Relaxed structures from a DFT study of a Si dangling bond (backed by two C and one N) near the interface of nitrided SiO2 on 4H-SiC(11-20)

They can include metastable forms and reference structures, such as a clean host or a free molecule. Learned potentials proposed many of the starting structures, and made any amorphous part.

A reaction's end (C68FH5N12O61Si107), relaxed in HSE06:
254
Lattice="10.6618 0 0 0 10.0772 0 0.2082 1.0451 27.3764" pbc="T T T"
Si 2.633 0.169 0.611
C 2.723 2.13 0.574
Si 0.95 2.882 0.65
Si 8.013 0.402 0.741
Si 9.953 5.388 0.692
Si 6.2 7.815 0.724
C 6.302 9.689 0.716
Si 6.263 2.852 0.796
Si 4.59 5.282 0.792
Si 0.938 7.843 0.783
N 7.847 2.149 0.926
N 0.875 4.643 0.866
N 6.211 4.602 0.913
N 4.63 7.033 0.922
N 10.016 7.135 0.915
N 1.006 9.604 0.867
C 0.039 2.127 2.141
C 8.934 4.667 2.131
C 3.619 9.657 2.136
Si 0.075 0.238 2.181
Si 5.375 0.262 2.21
Si 3.58 2.743 2.208
Si 8.91 2.776 2.185
C 3.581 4.64 2.229
Si 1.818 5.272 2.212
Si 7.165 5.283 2.208
C 1.879 7.153 2.228
C 7.209 7.17 2.161
Si 3.65 7.75 2.217
Si 8.983 7.798 2.191
C 8.963 9.7 2.167
C 5.344 2.144 2.255
Si 2.719 0.218 3.715
Si 8.069 0.248 3.739
C 2.691 2.117 3.731
Si 0.917 2.751 3.725
Si 9.822 5.283 3.729
Si 6.301 7.798 3.736
C 0.939 9.686 3.747
C 6.287 9.69 3.735
C 8.062 2.151 3.756
Si 6.271 2.767 3.766
C 0.934 4.644 3.753
C 6.285 4.66 3.765
Si 4.495 5.274 3.766
C 4.521 7.175 3.772
C 9.834 7.184 3.756
Si 0.959 7.794 3.758
Si 0.06 0.24 5.285
Si 5.394 0.24 5.274
C 0.048 2.134 5.276
C 5.379 2.135 5.287
Si 3.599 2.751 5.274
Si 8.938 2.762 5.29
C 3.604 4.641 5.292
C 8.939 4.652 5.274
Si 1.828 5.274 5.285
Si 7.166 5.284 5.292
C 1.844 7.171 5.288
C 7.178 7.178 5.277
Si 3.622 7.797 5.292
Si 8.951 7.801 5.287
C 3.615 9.686 5.266
C 8.946 9.69 5.28
C 2.714 2.134 6.816
C 8.046 2.138 6.826
Si 0.94 2.758 6.812
Si 6.269 2.762 6.816
C 0.942 4.646 6.821
C 6.275 4.652 6.826
Si 4.498 5.278 6.823
Si 9.832 5.282 6.813
C 4.507 7.174 6.827
C 9.839 7.175 6.819
Si 0.953 7.798 6.818
Si 6.282 7.8 6.809
C 0.948 9.687 6.826
C 6.278 9.688 6.812
Si 2.723 10.318 6.812
Si 8.055 10.321 6.816
C 5.378 2.138 8.339
C 10.713 2.134 8.35
C 1.843 7.174 8.346
C 7.175 7.177 8.339
Si 8.949 7.8 8.348
Si 5.388 10.322 8.345
Si 3.603 2.76 8.355
Si 8.938 2.76 8.361
C 3.607 4.649 8.356
C 8.94 4.649 8.352
Si 1.832 5.279 8.352
Si 7.167 5.285 8.357
Si 3.617 7.8 8.359
C 3.611 9.69 8.354
C 8.945 9.689 8.354
Si 10.721 10.318 8.366
C 2.71 2.136 9.899
C 8.041 2.138 9.9
Si 0.931 2.755 9.889
Si 6.266 2.768 9.864
C 0.939 4.645 9.886
C 6.276 4.655 9.894
Si 4.502 5.283 9.887
Si 9.825 5.278 9.888
C 4.515 7.179 9.893
C 9.844 7.173 9.877
Si 0.96 7.796 9.879
Si 6.289 7.802 9.871
C 0.949 9.686 9.915
C 6.28 9.69 9.877
Si 2.726 10.318 9.9
Si 8.055 10.321 9.89
C 10.694 2.129 11.419
C 5.387 2.154 11.379
Si 3.593 2.763 11.438
Si 8.917 2.75 11.446
C 8.922 4.644 11.433
C 3.623 4.657 11.421
Si 1.839 5.271 11.411
Si 7.15 5.289 11.438
C 1.859 7.177 11.396
C 7.182 7.184 11.395
Si 3.639 7.8 11.437
Si 8.968 7.803 11.407
C 3.617 9.698 11.446
C 8.94 9.696 11.431
Si 5.403 10.33 11.41
Si 10.718 10.309 11.464
Si 6.236 2.769 12.939
C 0.93 4.627 12.949
Si 9.85 5.296 12.931
C 9.901 7.177 12.929
Si 1.006 7.79 12.948
Si 6.328 7.803 12.948
C 2.644 2.141 13.007
C 8.015 2.132 13.044
Si 0.888 2.726 12.973
C 6.266 4.663 13.037
Si 4.482 5.289 12.984
C 4.562 7.171 12.999
C 6.301 9.693 12.958
Si 2.708 10.334 12.991
Si 8.075 10.299 13.002
C 0.952 9.68 13.065
N 5.145 2.086 14.096
N 2.019 7.098 14.207
N 7.349 7.164 14.225
N 10.575 2.018 14.296
N 3.486 4.616 14.283
N 9.02 9.584 14.328
Si 3.624 2.862 14.43
Si 1.885 5.368 14.38
Si 8.952 7.827 14.402
Si 5.33 10.45 14.365
Si 9.025 2.801 14.474
C 9.01 4.684 14.519
Si 7.253 5.423 14.478
Si 3.593 7.807 14.465
C 3.641 9.669 14.469
Si 10.601 10.336 14.548
H 3.134 10.022 15.376
O 0.924 5.16 15.698
O 9.655 7.122 15.714
O 6.272 10.235 15.656
O 8.402 2.265 15.929
O 6.591 5.19 15.921
Si 9.994 5.52 15.888
O 4.173 7.281 15.887
O 3.156 2.517 15.968
O 0.435 9.937 16.077
H 6.964 2.576 16.172
F 6.029 2.818 16.25
H 8.955 2.41 16.705
O 4.192 4.663 17.093
Si 6.323 9.991 17.229
Si 5.763 5.052 17.29
Si 3.367 3.312 17.386
O 9.564 5.068 17.384
Si 4.557 7.558 17.432
O 5.05 9.083 17.595
O 7.707 9.28 17.603
Si 0.497 10.017 17.715
O 5.728 6.553 17.893
O 6.392 1.256 18.09
O 0.33 1.5 18.094
O 1.924 3.564 18.051
O 1.908 9.515 18.319
O 6.405 4.032 18.376
O 3.283 7.351 18.402
O 4.22 2.513 18.514
O 10.029 9.198 18.544
Si 5.814 2.576 18.799
Si 0.948 2.688 18.994
Si 9.881 5.065 18.97
Si 8.481 9.302 19.018
O 0.431 6.086 19.311
Si 2.699 8.526 19.339
O 10.334 3.581 19.415
O 7.879 8.046 19.829
O 8.62 5.523 19.879
O 8.249 10.606 19.965
O 3.948 9.252 20.055
O 1.777 2.165 20.271
O 6.278 2.393 20.328
O 1.754 7.939 20.518
Si 0.644 6.804 20.752
Si 8.421 6.872 20.774
Si 7.185 1.222 20.986
O 9.884 7.402 21.25
Si 4.55 9.759 21.46
O 6.125 10.152 21.451
Si 2.334 1.828 21.737
O 3.709 1.01 21.791
O 1.019 5.711 21.891
O 7.457 6.605 22.03
O 8.054 1.95 22.151
O 1.162 0.979 22.476
O 4.305 8.585 22.543
O 2.669 3.147 22.62
O 9.677 4.112 22.662
O 7.002 4.214 22.966
Si 8.323 3.271 23.056
Si 0.18 5.152 23.164
Si 6.839 5.793 23.3
O 5.307 6.313 23.566
Si 4.939 7.888 23.848
O 10.189 6.356 23.992
O 6.39 8.536 24.072
Si 1.022 10.85 24.072
Si 2.332 3.389 24.184
O 1.224 4.543 24.222
O 1.907 9.597 24.53
O 10.14 10.726 24.457
O 8.585 2.785 24.585
O 7.696 5.99 24.67
O 1.655 2.065 24.812
O 7.566 10.519 25.03
O 3.604 3.745 25.098
Si 9.102 6.659 25.124
O 4.001 8.232 25.135
O 8.886 8.257 25.056
Si 8.895 1.333 25.207
Si 7.433 8.932 25.209
Si 2.845 9.179 25.774
Si 4.045 3.993 26.629
O 9.54 6.131 26.59
O 6.911 8.404 26.636
O 3.386 10.493 26.625
O 9.164 1.323 26.794
O 5.594 3.474 26.845
H 0.419 3.621 26.789
O 1.885 8.378 26.801
O 4.116 5.617 26.861
H 5.973 11.08 27.201

A reaction's end (C68FH3N12O60Si107), relaxed in HSE06:
251
Lattice="10.6618 0 0 0 10.0772 0 0.2082 1.0451 27.3764" pbc="T T T"
Si 2.632 0.169 0.616
C 2.722 2.13 0.583
Si 8.013 0.404 0.742
Si 0.949 2.882 0.657
Si 9.951 5.387 0.695
Si 6.199 7.815 0.729
C 6.302 9.689 0.719
Si 6.262 2.852 0.804
Si 4.59 5.283 0.8
Si 0.939 7.842 0.788
N 7.846 2.15 0.932
N 0.874 4.642 0.871
N 6.21 4.602 0.919
N 4.63 7.033 0.928
N 10.016 7.134 0.919
N 1.006 9.604 0.871
C 0.038 2.127 2.147
C 8.934 4.667 2.135
C 3.619 9.657 2.141
Si 0.075 0.237 2.186
Si 5.375 0.262 2.215
Si 3.58 2.742 2.217
Si 8.909 2.776 2.191
C 3.58 4.639 2.236
Si 1.818 5.272 2.217
Si 7.164 5.283 2.213
C 1.878 7.152 2.233
C 7.209 7.169 2.166
Si 3.649 7.75 2.222
Si 8.983 7.797 2.194
C 8.963 9.7 2.168
C 5.343 2.144 2.262
Si 2.719 0.216 3.72
Si 8.069 0.247 3.742
C 2.691 2.115 3.738
Si 0.916 2.75 3.732
Si 9.822 5.282 3.734
Si 6.301 7.797 3.741
C 6.287 9.689 3.739
C 8.062 2.149 3.762
Si 6.27 2.766 3.774
C 0.934 4.643 3.758
C 6.284 4.659 3.77
Si 4.495 5.273 3.772
C 4.521 7.173 3.777
C 9.833 7.183 3.76
Si 0.959 7.792 3.763
C 0.939 9.685 3.751
Si 0.06 0.239 5.289
Si 5.394 0.238 5.278
C 0.048 2.132 5.282
C 5.379 2.133 5.296
Si 3.598 2.749 5.281
Si 8.938 2.76 5.296
C 3.604 4.639 5.297
C 8.939 4.65 5.279
Si 1.828 5.272 5.29
Si 7.165 5.282 5.296
C 1.844 7.169 5.293
C 7.178 7.176 5.282
Si 3.622 7.795 5.297
Si 8.951 7.799 5.291
C 3.615 9.684 5.27
C 8.946 9.688 5.283
C 2.715 2.131 6.824
C 8.046 2.136 6.831
Si 0.94 2.756 6.819
Si 6.269 2.76 6.826
C 0.942 4.644 6.825
C 6.275 4.649 6.829
Si 4.498 5.276 6.828
Si 9.832 5.279 6.818
C 4.507 7.172 6.831
C 9.839 7.173 6.823
Si 0.952 7.795 6.822
Si 6.282 7.798 6.815
C 0.948 9.684 6.829
C 6.278 9.686 6.815
Si 2.722 10.316 6.816
Si 8.055 10.319 6.82
C 7.175 7.174 8.344
Si 5.388 10.319 8.348
C 5.379 2.136 8.354
C 10.713 2.131 8.356
Si 3.604 2.758 8.363
Si 8.937 2.757 8.366
C 3.607 4.646 8.36
C 8.94 4.646 8.355
Si 1.832 5.277 8.356
Si 7.166 5.281 8.358
C 1.843 7.171 8.351
Si 3.617 7.797 8.363
Si 8.949 7.796 8.352
C 3.611 9.687 8.357
C 8.946 9.686 8.356
Si 10.721 10.316 8.369
C 2.712 2.133 9.908
C 8.042 2.134 9.905
Si 0.934 2.752 9.895
Si 6.266 2.762 9.885
C 0.94 4.641 9.889
C 6.275 4.651 9.891
Si 4.501 5.28 9.89
Si 9.826 5.274 9.891
C 4.514 7.177 9.898
C 9.844 7.169 9.881
Si 0.959 7.793 9.883
Si 6.289 7.8 9.877
C 0.95 9.683 9.917
C 6.281 9.687 9.875
Si 2.725 10.315 9.902
Si 8.057 10.317 9.893
C 5.384 2.146 11.414
C 10.704 2.126 11.428
Si 8.922 2.745 11.45
Si 3.594 2.763 11.448
C 8.925 4.639 11.434
C 3.621 4.655 11.423
Si 1.837 5.267 11.416
Si 7.153 5.285 11.427
C 1.856 7.174 11.401
C 7.183 7.181 11.402
Si 3.636 7.798 11.439
Si 8.969 7.798 11.412
C 3.615 9.695 11.446
C 8.943 9.691 11.431
Si 5.401 10.323 11.405
Si 10.72 10.306 11.467
Si 9.849 5.285 12.938
C 9.896 7.168 12.936
C 6.299 9.693 12.942
C 2.667 2.142 13.026
C 8.021 2.126 13.035
Si 0.895 2.72 12.989
Si 6.248 2.769 12.969
C 0.932 4.623 12.957
C 6.268 4.659 13.002
Si 4.482 5.288 12.982
C 4.56 7.171 13.002
Si 1.001 7.788 12.954
Si 6.325 7.796 12.958
Si 2.708 10.335 12.99
Si 8.076 10.295 12.999
C 0.953 9.677 13.067
N 5.219 2.139 14.237
N 2.019 7.103 14.212
N 7.334 7.135 14.247
N 10.569 2.007 14.299
N 3.49 4.623 14.29
N 9.017 9.572 14.327
Si 1.885 5.371 14.386
Si 7.244 5.382 14.446
Si 8.943 7.813 14.409
Si 5.347 10.455 14.36
Si 9.014 2.784 14.483
Si 3.643 2.873 14.456
C 9.003 4.667 14.527
Si 3.59 7.82 14.462
C 3.65 9.685 14.463
Si 10.598 10.329 14.553
H 3.143 10.04 15.369
O 6.328 10.11 15.58
O 0.921 5.158 15.701
O 9.65 7.11 15.716
O 6.463 4.95 15.789
F 8.421 2.263 15.863
Si 9.987 5.506 15.897
O 4.163 7.318 15.894
O 3.148 2.528 15.985
O 0.441 9.917 16.073
O 4.154 4.682 17.098
Si 5.734 5.049 17.207
Si 6.368 10.009 17.162
Si 3.33 3.33 17.401
O 9.551 5.085 17.393
Si 4.618 7.585 17.418
O 5.109 9.108 17.607
O 7.738 9.327 17.602
Si 0.526 9.979 17.71
O 6.363 1.39 17.793
O 5.823 6.561 17.753
O 0.422 1.446 18.13
O 1.898 3.587 18.071
O 6.401 3.994 18.22
O 1.934 9.409 18.266
O 4.207 2.528 18.508
O 3.411 7.322 18.455
O 10.055 9.174 18.552
Si 5.815 2.572 18.708
Si 0.943 2.678 19.009
Si 9.868 5.033 18.974
Si 8.508 9.299 19.011
O 0.434 6.037 19.324
Si 2.733 8.491 19.338
O 10.306 3.543 19.414
O 7.895 8.04 19.811
O 8.613 5.507 19.887
O 8.249 10.605 19.942
O 3.933 9.292 20.061
O 6.299 2.356 20.217
O 1.791 2.201 20.295
O 1.784 7.893 20.505
Si 0.657 6.775 20.749
Si 8.432 6.868 20.767
Si 7.191 1.226 20.955
O 9.9 7.391 21.237
O 6.126 10.171 21.441
Si 4.549 9.784 21.464
O 3.724 1.039 21.814
Si 2.342 1.849 21.755
O 1.029 5.703 21.909
O 7.464 6.622 22.026
O 8.037 1.979 22.117
O 1.172 0.988 22.484
O 4.309 8.603 22.54
O 2.668 3.165 22.644
O 9.673 4.12 22.665
Si 8.313 3.283 23.044
O 6.996 4.23 22.952
Si 0.177 5.155 23.176
Si 6.84 5.809 23.293
O 5.306 6.325 23.555
Si 4.938 7.899 23.844
O 10.187 6.365 23.995
O 6.39 8.541 24.074
Si 1.019 10.855 24.078
Si 2.323 3.395 24.206
O 1.206 4.541 24.247
O 1.897 9.597 24.539
O 10.133 10.737 24.451
O 8.565 2.784 24.57
O 7.694 5.997 24.666
O 1.652 2.065 24.828
O 7.56 10.522 25.035
O 3.599 3.751 25.112
Si 9.099 6.665 25.127
O 3.998 8.238 25.131
O 8.885 8.262 25.064
Si 8.887 1.34 25.204
Si 7.43 8.935 25.214
Si 2.843 9.181 25.778
Si 4.043 3.995 26.641
O 9.536 6.132 26.593
O 6.906 8.405 26.64
O 3.386 10.494 26.629
O 9.16 1.334 26.79
H 0.418 3.619 26.797
O 1.887 8.376 26.807
O 5.593 3.474 26.853
O 4.115 5.619 26.869
H 5.972 11.079 27.205
